Relaxed point defects in Ba2TaN3 (C2/c)

Each is one defect in a periodic cell, named by the atoms that it adds and removes. Nearby atoms may have rearranged, and its site needn't be the most stable one. Unless it was free, the lattice is the bulk crystal's, which may come from another functional.

One N vacancy (Ba24N35Ta12, charge +3), loosely relaxed in r2SCAN:
71
Lattice="-9.2574 -5.9267 0.0064 -9.2574 5.9267 0.0064 0.2657 0 -13.3006" pbc="T T T"
N -13.811 -1.052 -12.655
N -1.501 -1.065 -12.587
N -7.578 -0.989 -12.601
Ba -4.361 -1.36 -12.375
Ba -10.432 -1.313 -12.31
Ba -7.418 4.543 -12.275
N -13.288 1.853 -11.555
Ba -4.139 2.395 -11.604
N -10.245 -4.095 -11.545
Ba -7.432 -3.618 -11.423
Ba -10.656 2.328 -11.448
N -6.759 1.739 -11.18
Ta -13.612 0.011 -11.082
Ta -7.329 -0.087 -10.956
Ta -1.32 0.022 -11.044
N -12.151 -0.763 -9.975
N -15.254 -0.062 -9.979
N -3.057 0.076 -9.953
N -5.926 -1.135 -9.936
N -8.999 -0.16 -9.906
N -9.133 5.171 -9.908
Ta -4.704 -0.022 -8.977
Ta -10.683 -0.002 -8.868
Ta -16.873 0.012 -8.848
Ba -10.5 -3.543 -8.553
Ba -13.822 2.341 -8.596
Ba -8.075 2.445 -8.561
N -10.892 1.865 -8.41
N -7.917 -4.081 -8.348
Ba -7.646 -1.393 -7.578
Ba -13.81 -1.275 -7.59
Ba -10.852 4.659 -7.634
N -4.388 -0.966 -7.431
N -16.617 -1.061 -7.294
N -10.51 -1.056 -7.291
N -7.595 1.078 -6.067
N -13.874 1.003 -6.02
N -1.635 1.079 -6.011
Ba -7.535 -4.601 -5.621
Ba -10.683 1.347 -5.645
Ba -4.446 1.4 -5.523
N -13.436 -1.887 -4.909
N -7.221 -1.827 -4.867
N -10.42 4.074 -4.947
Ba -4.496 -2.384 -4.672
Ba -10.647 -2.342 -4.73
Ba -7.635 3.582 -4.744
Ta -1.406 -0.011 -4.453
Ta -13.726 -0.047 -4.419
Ta -7.522 0.026 -4.447
N -9.166 0.2 -3.369
N -3.057 0.157 -3.384
N -9.185 -5.215 -3.332
N -15.358 0.101 -3.32
N -12.277 0.724 -3.31
N -6.093 0.82 -3.325
Ta -16.988 -0.045 -2.197
Ta -10.774 0.002 -2.222
Ta -4.649 0.009 -2.234
Ba -7.714 -2.359 -1.932
Ba -13.828 -2.328 -1.925
Ba -10.759 3.565 -1.909
N -4.951 -1.84 -1.782
N -11.019 -1.846 -1.742
N -8.038 4.047 -1.697
Ba -10.785 -4.594 -0.999
Ba -13.918 1.331 -1.006
Ba -7.694 1.346 -0.971
N -4.449 1.092 -0.672
N -16.831 1.047 -0.636
N -10.58 1.074 -0.65

One N vacancy (Ba24N35Ta12, charge -3), loosely relaxed in r2SCAN:
71
Lattice="-9.2574 -5.9267 0.0064 -9.2574 5.9267 0.0064 0.2657 0 -13.3006" pbc="T T T"
N -13.703 -1.081 -12.665
N -7.642 -1.029 -12.694
N -10.451 4.86 -12.479
Ba -10.537 -1.347 -12.268
Ba -7.417 4.539 -12.341
Ba -4.183 -1.323 -12.212
N -10.324 -4.012 -11.555
N -13.354 1.86 -11.567
N -7.151 1.827 -11.538
Ba -7.378 -3.604 -11.427
Ba -10.493 2.339 -11.386
Ba -4.337 2.351 -11.379
Ta -13.656 0.011 -11.087
Ta -7.419 -0.016 -11.092
Ta -1.057 0.101 -10.946
N -15.37 -0.133 -10.111
N -5.899 -0.745 -10.022
N -9.062 -0.145 -9.977
N -12.218 -0.754 -9.908
N -2.75 -0.146 -9.832
Ta -17.067 0.096 -9.002
Ta -10.696 -0.012 -8.848
Ta -4.458 0.011 -8.848
Ba -7.624 2.334 -8.567
Ba -13.752 2.352 -8.559
Ba -10.75 -3.605 -8.514
N -7.848 -4.02 -8.389
N -10.969 1.832 -8.405
N -4.752 1.864 -8.377
Ba -7.577 -1.354 -7.673
Ba -13.962 -1.32 -7.733
Ba -10.697 4.548 -7.611
N -7.66 4.858 -7.461
N -4.408 -1.081 -7.271
N -10.442 -1.021 -7.25
N -13.942 1.054 -6.037
N -7.729 1.071 -5.96
N -1.632 1.073 -5.954
Ba -7.592 -4.611 -5.735
Ba -10.614 1.369 -5.662
Ba -4.488 1.342 -5.631
N -13.459 -1.877 -4.962
N -7.231 -1.872 -4.9
Ba -10.694 -2.356 -4.759
Ba -4.519 -2.361 -4.769
Ba -7.628 3.594 -4.8
N -10.323 4.087 -4.803
Ta -13.74 -0.034 -4.479
Ta -7.552 -0.035 -4.415
Ta -1.396 0.009 -4.387
N -15.359 0.126 -3.368
N -12.272 0.717 -3.365
N -9.195 -5.081 -3.322
N -9.191 0.071 -3.321
N -3.02 0.126 -3.275
N -6.109 0.721 -3.278
Ta -16.987 0.012 -2.259
Ta -10.824 -0.035 -2.226
Ta -4.639 -0.032 -2.167
Ba -13.875 -2.353 -1.865
Ba -7.713 -2.346 -1.874
Ba -10.765 3.596 -1.852
N -8.056 4.093 -1.842
N -11.132 -1.876 -1.734
N -4.905 -1.877 -1.682
Ba -13.9 1.34 -1.013
Ba -7.76 1.382 -0.98
Ba -10.788 -4.607 -0.913
N -16.761 1.075 -0.689
N -10.632 1.076 -0.687
N -4.44 1.057 -0.611

One N vacancy (Ba24N35Ta12, charge +1), loosely relaxed in r2SCAN:
71
Lattice="-9.2574 -5.9267 0.0064 -9.2574 5.9267 0.0064 0.2657 0 -13.3006" pbc="T T T"
N -13.783 -1.073 -12.639
N -1.472 -1.06 -12.607
N -7.618 -1.039 -12.635
Ba -10.507 -1.352 -12.285
Ba -4.341 -1.364 -12.328
Ba -7.444 4.587 -12.29
N -10.155 -4.071 -11.565
N -13.292 1.849 -11.57
N -7.115 1.859 -11.518
Ba -4.382 2.352 -11.496
Ba -7.41 -3.562 -11.388
Ba -10.573 2.336 -11.43
Ta -13.601 0.011 -11.077
Ta -7.419 0.016 -11.063
Ta -1.253 0.042 -11.067
N -5.956 -0.835 -9.994
N -15.23 -0.109 -9.968
N -9.048 -0.145 -9.952
N -12.156 -0.731 -9.937
N -2.907 0.059 -9.938
N -9.077 5.171 -9.935
Ta -4.54 -0.083 -8.914
Ta -16.849 0.018 -8.851
Ta -10.675 0.015 -8.846
Ba -7.87 2.392 -8.555
Ba -10.529 -3.536 -8.547
Ba -13.742 2.309 -8.54
N -7.869 -4.068 -8.361
N -10.869 1.88 -8.381
Ba -13.805 -1.376 -7.624
Ba -7.57 -1.32 -7.63
Ba -10.731 4.64 -7.624
N -4.339 -1.093 -7.354
N -16.64 -1.069 -7.293
N -10.494 -1.058 -7.278
N -13.889 1.011 -6.021
N -7.742 1.077 -5.986
N -1.599 1.072 -5.997
Ba -7.556 -4.575 -5.625
Ba -10.657 1.349 -5.619
Ba -4.479 1.368 -5.596
N -13.438 -1.898 -4.907
N -7.233 -1.844 -4.903
N -10.358 4.08 -4.913
Ba -10.649 -2.356 -4.738
Ba -4.511 -2.379 -4.714
Ba -7.602 3.573 -4.734
Ta -13.734 -0.052 -4.437
Ta -7.554 -0.005 -4.422
Ta -1.397 -0.006 -4.432
N -3.045 0.135 -3.352
N -9.193 -5.167 -3.318
N -15.363 0.098 -3.334
N -9.186 0.121 -3.316
N -12.282 0.715 -3.326
N -6.092 0.781 -3.326
Ta -16.99 -0.022 -2.21
Ta -10.815 -0.023 -2.206
Ta -4.652 -0.012 -2.213
Ba -13.86 -2.36 -1.898
Ba -7.712 -2.356 -1.901
Ba -10.78 3.569 -1.906
N -4.949 -1.859 -1.751
N -11.107 -1.865 -1.724
N -8.06 4.071 -1.724
Ba -10.801 -4.578 -0.992
Ba -13.903 1.332 -1.01
Ba -7.734 1.348 -0.986
N -16.794 1.063 -0.652
N -10.64 1.073 -0.652
N -4.457 1.064 -0.646

One N vacancy (Ba24N35Ta12, charge -1), relaxed in r2SCAN:
71
Lattice="-9.2574 -5.9267 0.0064 -9.2574 5.9267 0.0064 0.2657 0 -13.3006" pbc="T T T"
N -13.792 -1.079 -12.65
N -1.455 -1.067 -12.613
N -7.657 -1.04 -12.629
Ba -4.293 -1.382 -12.321
Ba -10.465 -1.348 -12.278
Ba -7.44 4.576 -12.278
N -10.169 -4.062 -11.567
N -13.313 1.841 -11.562
N -7.072 1.839 -11.514
Ba -4.347 2.328 -11.486
Ba -7.391 -3.558 -11.385
Ba -10.575 2.34 -11.416
Ta -13.604 -0.003 -11.084
Ta -1.268 0.048 -11.06
Ta -7.393 -0.004 -11.045
N -5.906 -0.941 -10.076
N -12.137 -0.738 -9.967
N -15.221 -0.16 -9.964
N -9.024 -0.129 -9.921
N -2.922 0.073 -9.948
N -9.088 5.194 -9.921
Ta -4.595 -0.066 -8.92
Ta -10.678 0.027 -8.852
Ta -16.837 0.011 -8.845
Ba -10.53 -3.528 -8.6
Ba -13.779 2.329 -8.553
Ba -7.876 2.371 -8.56
N -7.807 -4.063 -8.385
N -10.905 1.89 -8.403
Ba -13.795 -1.354 -7.638
Ba -7.592 -1.28 -7.614
Ba -10.755 4.645 -7.641
N -4.364 -1.085 -7.362
N -16.654 -1.062 -7.274
N -10.527 -1.038 -7.276
N -13.904 1.022 -6.01
N -1.545 1.056 -5.984
N -7.814 1.079 -5.947
Ba -7.545 -4.562 -5.648
Ba -4.425 1.343 -5.632
Ba -10.632 1.36 -5.627
N -13.441 -1.893 -4.893
N -7.205 -1.834 -4.877
N -10.339 4.07 -4.892
Ba -10.678 -2.352 -4.778
Ba -4.51 -2.377 -4.723
Ba -7.589 3.571 -4.748
Ta -13.734 -0.043 -4.435
Ta -7.555 0.001 -4.396
Ta -1.38 -0.016 -4.418
N -9.191 -5.16 -3.298
N -15.36 0.117 -3.326
N -9.182 0.092 -3.28
N -3.04 0.117 -3.349
N -12.283 0.737 -3.329
N -6.107 0.835 -3.313
Ta -16.983 -0.022 -2.204
Ta -10.827 -0.031 -2.205
Ta -4.661 -0.003 -2.234
Ba -13.879 -2.361 -1.908
Ba -7.735 -2.349 -1.883
Ba -10.779 3.581 -1.877
N -4.979 -1.851 -1.778
N -11.129 -1.871 -1.72
N -8.044 4.067 -1.724
Ba -10.821 -4.576 -0.988
Ba -13.919 1.34 -1.006
Ba -7.763 1.344 -0.969
N -10.649 1.065 -0.651
N -4.444 1.058 -0.661
N -16.785 1.055 -0.644

One N vacancy (Ba24N35Ta12, charge +2, atomic moments summing to 0.4 μB), loosely relaxed in r2SCAN:
71
Lattice="-9.2574 -5.9267 0.0064 -9.2574 5.9267 0.0064 0.2657 0 -13.3006" pbc="T T T"
N -13.785 -1.077 -12.642
N -1.488 -1.062 -12.591
N -7.594 -1.029 -12.622
Ba -4.353 -1.368 -12.339
Ba -10.483 -1.341 -12.293
Ba -7.447 4.574 -12.289
N -10.194 -4.085 -11.552
N -13.296 1.85 -11.556
Ba -4.31 2.354 -11.571
Ba -10.596 2.325 -11.458
Ba -7.425 -3.584 -11.408
N -7.032 1.833 -11.439
Ta -13.607 0.008 -11.079
Ta -1.283 0.031 -11.051
Ta -7.39 -0.009 -11.034
N -5.934 -0.896 -9.959
N -15.239 -0.094 -9.969
N -12.16 -0.738 -9.942
N -9.031 -0.155 -9.939
N -2.964 0.058 -9.92
N -9.1 5.169 -9.919
Ta -10.674 0.006 -8.854
Ta -4.588 -0.021 -8.904
Ta -16.858 0.015 -8.848
Ba -13.756 2.324 -8.559
Ba -7.993 2.419 -8.576
Ba -10.487 -3.532 -8.549
N -7.884 -4.071 -8.359
N -10.86 1.877 -8.396
Ba -7.601 -1.359 -7.611
Ba -13.814 -1.329 -7.605
Ba -10.766 4.649 -7.613
N -4.34 -1.058 -7.391
N -16.634 -1.072 -7.296
N -10.493 -1.06 -7.283
N -13.879 0.997 -6.033
N -7.677 1.071 -6.02
N -1.629 1.073 -6.005
Ba -7.544 -4.582 -5.628
Ba -10.659 1.344 -5.624
Ba -4.467 1.395 -5.531
N -13.437 -1.895 -4.907
N -7.211 -1.842 -4.893
N -10.384 4.079 -4.918
Ba -4.498 -2.401 -4.687
Ba -10.639 -2.349 -4.736
Ba -7.618 3.575 -4.737
Ta -13.729 -0.049 -4.433
Ta -7.539 0.001 -4.435
Ta -1.402 -0.005 -4.44
N -3.051 0.147 -3.363
N -9.189 -5.174 -3.33
N -15.361 0.102 -3.334
N -9.176 0.138 -3.337
N -12.277 0.713 -3.321
N -6.088 0.791 -3.327
Ta -16.991 -0.023 -2.209
Ta -10.798 -0.022 -2.213
Ta -4.649 -0.004 -2.216
Ba -7.716 -2.363 -1.913
Ba -13.848 -2.346 -1.918
Ba -10.777 3.561 -1.906
N -4.947 -1.853 -1.762
N -11.078 -1.865 -1.728
N -8.062 4.072 -1.718
Ba -10.791 -4.587 -0.992
Ba -13.906 1.329 -1.004
Ba -7.723 1.354 -0.977
N -10.616 1.066 -0.653
N -4.454 1.079 -0.653
N -16.806 1.059 -0.647

One N vacancy (Ba24N35Ta12, charge -2, atomic moments summing to 0.4 μB), relaxed in r2SCAN:
71
Lattice="-9.2574 -5.9267 0.0064 -9.2574 5.9267 0.0064 0.2657 0 -13.3006" pbc="T T T"
N -13.694 -1.082 -12.669
N -7.635 -1.032 -12.692
N -10.463 4.859 -12.486
Ba -7.395 4.543 -12.35
Ba -10.532 -1.337 -12.266
Ba -4.178 -1.327 -12.214
N -10.335 -4.011 -11.55
N -13.358 1.862 -11.571
N -7.144 1.829 -11.548
Ba -7.363 -3.591 -11.423
Ba -10.512 2.332 -11.373
Ba -4.333 2.347 -11.382
Ta -13.655 0.012 -11.093
Ta -7.417 -0.011 -11.092
Ta -1.073 0.101 -10.956
N -15.365 -0.134 -10.112
N -5.906 -0.74 -10.017
N -9.061 -0.144 -9.979
N -12.218 -0.744 -9.915
N -2.757 -0.145 -9.831
Ta -17.051 0.101 -8.989
Ta -10.697 -0.009 -8.853
Ta -4.462 0.011 -8.845
Ba -13.753 2.348 -8.558
Ba -7.6 2.324 -8.577
Ba -10.765 -3.6 -8.507
N -7.818 -4.011 -8.394
N -10.972 1.832 -8.399
N -4.753 1.863 -8.37
Ba -13.948 -1.32 -7.731
Ba -7.587 -1.34 -7.68
Ba -10.716 4.544 -7.595
N -7.656 4.856 -7.46
N -4.418 -1.085 -7.271
N -10.461 -1.023 -7.254
N -13.938 1.052 -6.03
N -7.723 1.081 -5.963
N -1.62 1.073 -5.949
Ba -7.579 -4.602 -5.729
Ba -10.631 1.364 -5.661
Ba -4.485 1.341 -5.633
N -13.482 -1.878 -4.962
N -7.248 -1.871 -4.91
Ba -4.522 -2.36 -4.77
Ba -10.695 -2.35 -4.754
Ba -7.615 3.59 -4.78
N -10.318 4.086 -4.811
Ta -13.746 -0.035 -4.471
Ta -7.559 -0.033 -4.421
Ta -1.391 0.007 -4.386
N -15.368 0.125 -3.37
N -12.271 0.703 -3.36
N -9.193 -5.075 -3.322
N -9.19 0.091 -3.321
N -3.014 0.124 -3.272
N -6.108 0.704 -3.284
Ta -16.994 0.007 -2.258
Ta -10.819 -0.033 -2.221
Ta -4.636 -0.035 -2.171
Ba -13.858 -2.367 -1.87
Ba -7.698 -2.348 -1.883
Ba -10.774 3.583 -1.866
N -8.068 4.087 -1.838
N -11.122 -1.874 -1.733
N -4.894 -1.878 -1.68
Ba -13.902 1.34 -1.008
Ba -7.746 1.371 -0.983
Ba -10.799 -4.602 -0.916
N -16.772 1.07 -0.689
N -10.647 1.078 -0.679
N -4.446 1.055 -0.613

One Ba vacancy (Ba23N36Ta12, charge -2), loosely relaxed in r2SCAN:
71
Lattice="-9.2574 -5.9267 0.0064 -9.2574 5.9267 0.0064 0.2657 0 -13.3006" pbc="T T T"
N -7.576 -1.075 -12.666
N -1.477 -1.044 -12.658
N -13.711 -0.854 -12.698
Ba -4.355 -1.068 -12.292
Ba -10.702 -1.475 -12.223
Ba -7.222 4.467 -12.23
N -10.04 -4.105 -11.565
N -7.736 1.851 -11.571
N -13.422 2.002 -11.508
Ba -7.402 -3.566 -11.415
Ba -10.496 2.389 -11.386
Ta -7.557 0.014 -11.091
Ta -1.189 0.014 -11.087
Ta -13.606 0.133 -11.087
N -15.227 -0.068 -9.977
N -8.98 5.104 -10.021
N -12.136 -0.531 -9.931
N -9.086 -0.429 -9.934
N -5.995 -0.446 -9.948
N -2.744 -0.073 -9.863
Ta -16.847 0.021 -8.872
Ta -4.449 0.134 -8.864
Ta -10.64 0.033 -8.813
Ba -10.712 -3.521 -8.662
Ba -7.46 2.347 -8.599
Ba -13.601 2.386 -8.57
N -7.955 -4.08 -8.372
N -10.814 1.909 -8.367
N -4.712 1.906 -8.2
Ba -7.517 -1.387 -7.699
Ba -13.739 -1.331 -7.701
Ba -10.596 4.6 -7.67
N -16.643 -1.073 -7.314
N -4.361 -1.058 -7.344
N -10.616 -1.06 -7.245
N -7.789 1.013 -6.021
N -1.526 1.048 -5.972
N -13.907 1.063 -5.989
Ba -7.605 -4.609 -5.646
Ba -4.428 1.334 -5.626
Ba -10.63 1.365 -5.607
N -13.47 -1.875 -4.92
N -7.257 -1.905 -4.937
N -10.212 4.041 -4.933
Ba -10.729 -2.355 -4.774
Ba -4.545 -2.372 -4.798
Ba -7.486 3.524 -4.752
Ta -7.586 -0.063 -4.459
Ta -1.354 -0.072 -4.432
Ta -13.748 -0.037 -4.429
N -3.026 -0.059 -3.396
N -6.134 0.751 -3.398
N -15.39 0.109 -3.341
N -9.202 0.055 -3.314
N -12.275 0.711 -3.332
N -9.22 -5.209 -3.245
Ta -4.678 -0.062 -2.303
Ta -10.838 -0.055 -2.199
Ta -16.98 -0.041 -2.176
Ba -7.745 -2.388 -1.878
Ba -10.73 3.577 -1.855
Ba -13.898 -2.352 -1.705
N -11.154 -1.889 -1.696
N -5.062 -1.855 -1.714
N -7.989 4.034 -1.688
Ba -10.886 -4.602 -0.976
Ba -7.765 1.292 -1
Ba -13.885 1.423 -0.988
N -4.422 1.041 -0.807
N -10.67 1.064 -0.668
N -16.765 1.056 -0.638

One Ba vacancy (Ba23N36Ta12, charge -1, atomic moments summing to 0.7 μB), loosely relaxed in r2SCAN:
71
Lattice="-9.2574 -5.9267 0.0064 -9.2574 5.9267 0.0064 0.2657 0 -13.3006" pbc="T T T"
N -7.57 -1.071 -12.661
N -1.464 -1.046 -12.656
N -13.708 -0.844 -12.702
Ba -4.367 -1.058 -12.295
Ba -10.674 -1.469 -12.237
Ba -7.264 4.47 -12.245
N -10.041 -4.106 -11.565
N -7.713 1.856 -11.564
N -13.421 1.995 -11.539
Ba -7.411 -3.56 -11.421
Ba -10.474 2.384 -11.401
Ta -7.555 0.016 -11.088
Ta -1.187 0.014 -11.085
Ta -13.607 0.141 -11.074
N -5.991 -0.457 -9.95
N -15.221 -0.05 -9.975
N -8.982 5.113 -10.013
N -12.14 -0.514 -9.939
N -9.086 -0.428 -9.935
N -2.758 -0.069 -9.879
Ta -16.848 0.026 -8.869
Ta -4.45 0.124 -8.871
Ta -10.637 0.038 -8.816
Ba -10.696 -3.525 -8.646
Ba -7.48 2.344 -8.588
Ba -13.611 2.356 -8.511
N -7.945 -4.077 -8.367
N -10.81 1.911 -8.37
N -4.703 1.895 -8.187
Ba -7.532 -1.383 -7.693
Ba -13.744 -1.33 -7.693
Ba -10.605 4.604 -7.664
N -4.365 -1.073 -7.359
N -16.651 -1.073 -7.316
N -10.628 -1.057 -7.251
N -7.774 1.01 -6.018
N -1.526 1.045 -5.969
N -13.894 1.067 -5.99
Ba -7.601 -4.606 -5.64
Ba -4.424 1.332 -5.608
Ba -10.614 1.366 -5.607
N -13.476 -1.88 -4.912
N -7.247 -1.903 -4.93
N -10.221 4.044 -4.931
Ba -10.72 -2.359 -4.77
Ba -4.545 -2.375 -4.782
Ba -7.489 3.522 -4.752
Ta -7.582 -0.063 -4.453
Ta -1.355 -0.068 -4.427
Ta -13.747 -0.038 -4.431
N -3.03 -0.06 -3.392
N -6.129 0.752 -3.391
N -15.38 0.125 -3.333
N -9.201 0.061 -3.312
N -12.281 0.716 -3.331
N -9.215 -5.207 -3.249
Ta -4.681 -0.074 -2.305
Ta -10.84 -0.055 -2.202
Ta -16.978 -0.043 -2.179
Ba -7.772 -2.392 -1.873
Ba -10.717 3.569 -1.857
Ba -13.898 -2.372 -1.751
N -11.154 -1.892 -1.707
N -5.064 -1.866 -1.698
N -7.98 4.03 -1.702
Ba -10.877 -4.603 -0.98
Ba -7.77 1.299 -0.996
Ba -13.903 1.448 -1.039
N -4.43 1.041 -0.816
N -10.69 1.055 -0.664
N -16.763 1.044 -0.635

One Ta vacancy (Ba24N36Ta11, charge -5), loosely relaxed in r2SCAN:
71
Lattice="-9.2574 -5.9267 0.0064 -9.2574 5.9267 0.0064 0.2657 0 -13.3006" pbc="T T T"
N -7.877 -1.072 -12.798
N -10.559 4.843 -12.74
N -13.771 -0.977 -12.643
Ba -10.612 -1.419 -12.28
Ba -4.225 -1.263 -12.204
Ba -7.27 4.497 -12.238
N -10.082 -4.024 -11.554
N -13.188 1.888 -11.599
N -7.112 1.781 -11.537
Ba -7.353 -3.514 -11.414
Ba -10.488 2.371 -11.385
Ta -7.52 -0.103 -11.159
Ta -1.097 0.011 -11.147
Ta -13.556 0.067 -11.065
Ba -4.453 1.908 -10.667
N -6.165 -1.099 -10.265
N -2.679 -0.132 -10.127
N -12.118 -0.756 -9.973
N -9.102 -0.165 -9.958
N -15.21 0.023 -9.993
N -8.928 5.103 -9.99
Ta -16.837 0.093 -8.867
Ta -10.695 0.035 -8.841
Ba -10.57 -3.493 -8.63
Ba -7.669 2.487 -8.556
Ba -13.787 2.658 -8.614
N -7.941 -3.989 -8.39
N -10.968 1.892 -8.417
N -5.145 2.345 -8.275
Ba -7.379 -1.219 -7.757
Ba -10.995 4.708 -7.739
Ba -13.778 -1.205 -7.63
N -10.545 -1.024 -7.251
N -16.614 -0.918 -7.281
N -4.246 -1.449 -6.895
Ba -4.537 1.081 -6.136
N -7.784 1.049 -6.002
N -1.554 1.071 -5.985
N -13.985 1.039 -5.915
Ba -7.583 -4.549 -5.652
Ba -10.664 1.475 -5.672
N -7.388 -1.881 -4.885
Ba -7.39 3.548 -4.865
N -10.113 4.079 -4.908
Ba -10.785 -2.368 -4.809
N -13.464 -1.852 -4.818
Ba -4.58 -2.451 -4.677
Ta -1.36 -0.063 -4.441
Ta -13.741 -0.011 -4.365
Ta -7.612 -0.032 -4.436
N -9.211 -5.181 -3.275
N -15.375 0.141 -3.276
N -9.217 0.153 -3.299
N -6.122 0.686 -3.346
N -12.259 0.825 -3.316
N -2.931 -0.115 -3.239
Ta -4.646 -0.082 -2.246
Ta -16.986 -0.035 -2.184
Ta -10.845 -0.007 -2.208
Ba -7.759 -2.372 -1.891
Ba -10.681 3.573 -1.897
Ba -13.927 -2.377 -1.78
N -11.194 -1.855 -1.757
N -7.933 4.029 -1.709
N -5.067 -1.853 -1.61
Ba -10.867 -4.588 -1.011
Ba -7.713 1.298 -0.993
Ba -13.895 1.403 -0.979
N -10.677 1.086 -0.656
N -4.419 1.05 -0.748
N -16.761 1.062 -0.65

One Ta vacancy (Ba24N36Ta11, charge -4, atomic moments summing to 0.7 μB), loosely relaxed in r2SCAN:
71
Lattice="-9.2574 -5.9267 0.0064 -9.2574 5.9267 0.0064 0.2657 0 -13.3006" pbc="T T T"
N -7.852 -1.087 -12.781
N -10.568 4.83 -12.742
N -13.772 -0.994 -12.649
Ba -10.606 -1.418 -12.279
Ba -4.243 -1.282 -12.224
Ba -7.272 4.479 -12.24
N -13.2 1.879 -11.58
N -10.144 -4.044 -11.535
N -7.073 1.761 -11.513
Ba -7.401 -3.535 -11.421
Ba -10.485 2.361 -11.389
Ta -7.498 -0.117 -11.14
Ta -13.557 0.048 -11.075
Ta -1.12 -0.017 -11.141
Ba -4.417 1.864 -10.641
N -6.154 -1.124 -10.23
N -2.682 -0.226 -10.09
N -12.108 -0.739 -9.975
N -15.201 0.03 -9.98
N -8.933 5.093 -9.991
N -9.087 -0.151 -9.943
Ta -16.842 0.085 -8.87
Ta -10.689 0.049 -8.842
Ba -13.787 2.584 -8.716
Ba -10.61 -3.487 -8.628
Ba -7.604 2.458 -8.552
N -7.956 -4.004 -8.391
N -10.989 1.907 -8.41
N -5.055 2.347 -8.232
Ba -10.86 4.676 -7.75
Ba -7.422 -1.237 -7.743
Ba -13.77 -1.17 -7.638
N -10.537 -1.013 -7.257
N -16.64 -0.931 -7.281
N -4.374 -1.372 -6.942
N -7.777 1.06 -5.995
N -1.572 1.071 -6
Ba -4.522 1.248 -6.013
N -13.964 1.101 -5.909
Ba -7.582 -4.538 -5.66
Ba -10.654 1.446 -5.663
N -7.346 -1.871 -4.883
N -10.183 4.08 -4.944
Ba -10.77 -2.35 -4.804
N -13.461 -1.83 -4.837
Ba -7.449 3.569 -4.842
Ba -4.581 -2.383 -4.704
Ta -1.372 -0.05 -4.452
Ta -13.74 0.01 -4.373
Ta -7.597 -0.022 -4.432
N -6.11 0.72 -3.357
N -9.208 -5.194 -3.289
N -2.955 -0.079 -3.277
N -9.207 0.148 -3.299
N -15.372 0.164 -3.281
N -12.262 0.827 -3.309
Ta -4.65 -0.077 -2.26
Ta -16.985 -0.034 -2.188
Ta -10.839 -0.005 -2.205
Ba -7.772 -2.381 -1.89
Ba -10.689 3.569 -1.893
Ba -13.918 -2.383 -1.784
N -11.181 -1.853 -1.754
N -5.053 -1.88 -1.693
N -7.935 4.028 -1.726
Ba -10.87 -4.594 -0.999
Ba -7.705 1.293 -0.975
Ba -13.896 1.392 -0.973
N -4.426 1.026 -0.744
N -10.666 1.083 -0.651
N -16.777 1.053 -0.644

One interstitial N atom (Ba24N37Ta12, charge +1), loosely relaxed in r2SCAN:
73
Lattice="-9.2574 -5.9267 0.0064 -9.2574 5.9267 0.0064 0.2657 0 -13.3006" pbc="T T T"
N -10.663 4.846 -12.656
N -13.778 -1.098 -12.645
N -7.626 -1.044 -12.631
Ba -4.357 -1.403 -12.298
Ba -10.508 -1.343 -12.287
Ba -7.44 4.562 -12.285
N -13.295 1.829 -11.571
N -10.267 -4.089 -11.534
N -7.047 1.839 -11.495
Ba -4.328 2.344 -11.538
Ba -7.451 -3.576 -11.398
Ba -10.611 2.333 -11.433
Ta -13.612 -0.007 -11.083
Ta -7.405 -0.006 -11.051
Ta -1.277 -0.016 -11.087
N -5.946 -0.874 -10.005
N -2.946 -0.239 -10.037
N -15.243 -0.098 -9.974
N -12.159 -0.738 -9.949
N -9.05 -0.116 -9.95
N -9.083 5.172 -9.939
Ta -16.866 0.042 -8.854
Ta -4.529 -0.043 -8.897
Ta -10.686 0.015 -8.847
Ba -10.543 -3.525 -8.575
Ba -13.754 2.32 -8.561
Ba -7.979 2.449 -8.598
N -7.86 -4.038 -8.387
N -10.926 1.872 -8.374
N -5.326 1.917 -8.42
N -4.043 1.976 -8.309
Ba -13.849 -1.292 -7.632
Ba -7.59 -1.323 -7.639
Ba -10.737 4.641 -7.617
N -4.366 -1.077 -7.361
N -16.707 -1.022 -7.283
N -10.475 -1.048 -7.278
N -13.9 1.059 -5.988
N -7.713 1.086 -6
N -1.599 1.063 -5.98
Ba -7.563 -4.567 -5.637
Ba -10.657 1.352 -5.616
Ba -4.448 1.365 -5.502
N -13.462 -1.883 -4.9
N -7.223 -1.84 -4.911
N -10.365 4.068 -4.909
Ba -10.668 -2.343 -4.761
Ba -7.597 3.583 -4.753
Ba -4.512 -2.383 -4.693
Ta -13.736 -0.029 -4.426
Ta -7.547 -0.005 -4.432
Ta -1.39 -0.018 -4.423
N -9.183 -5.181 -3.314
N -15.356 0.13 -3.313
N -9.172 0.117 -3.319
N -3.033 0.13 -3.331
N -12.27 0.715 -3.319
N -6.088 0.757 -3.316
Ta -16.982 -0.023 -2.199
Ta -10.803 -0.03 -2.208
Ta -4.644 -0.027 -2.202
Ba -13.866 -2.36 -1.913
Ba -7.712 -2.368 -1.912
Ba -10.759 3.558 -1.897
N -4.953 -1.874 -1.757
N -11.102 -1.867 -1.72
N -8.024 4.06 -1.731
Ba -10.798 -4.582 -0.994
Ba -13.899 1.335 -1.004
Ba -7.718 1.347 -0.979
N -16.81 1.056 -0.633
N -10.631 1.06 -0.647
N -4.458 1.06 -0.641
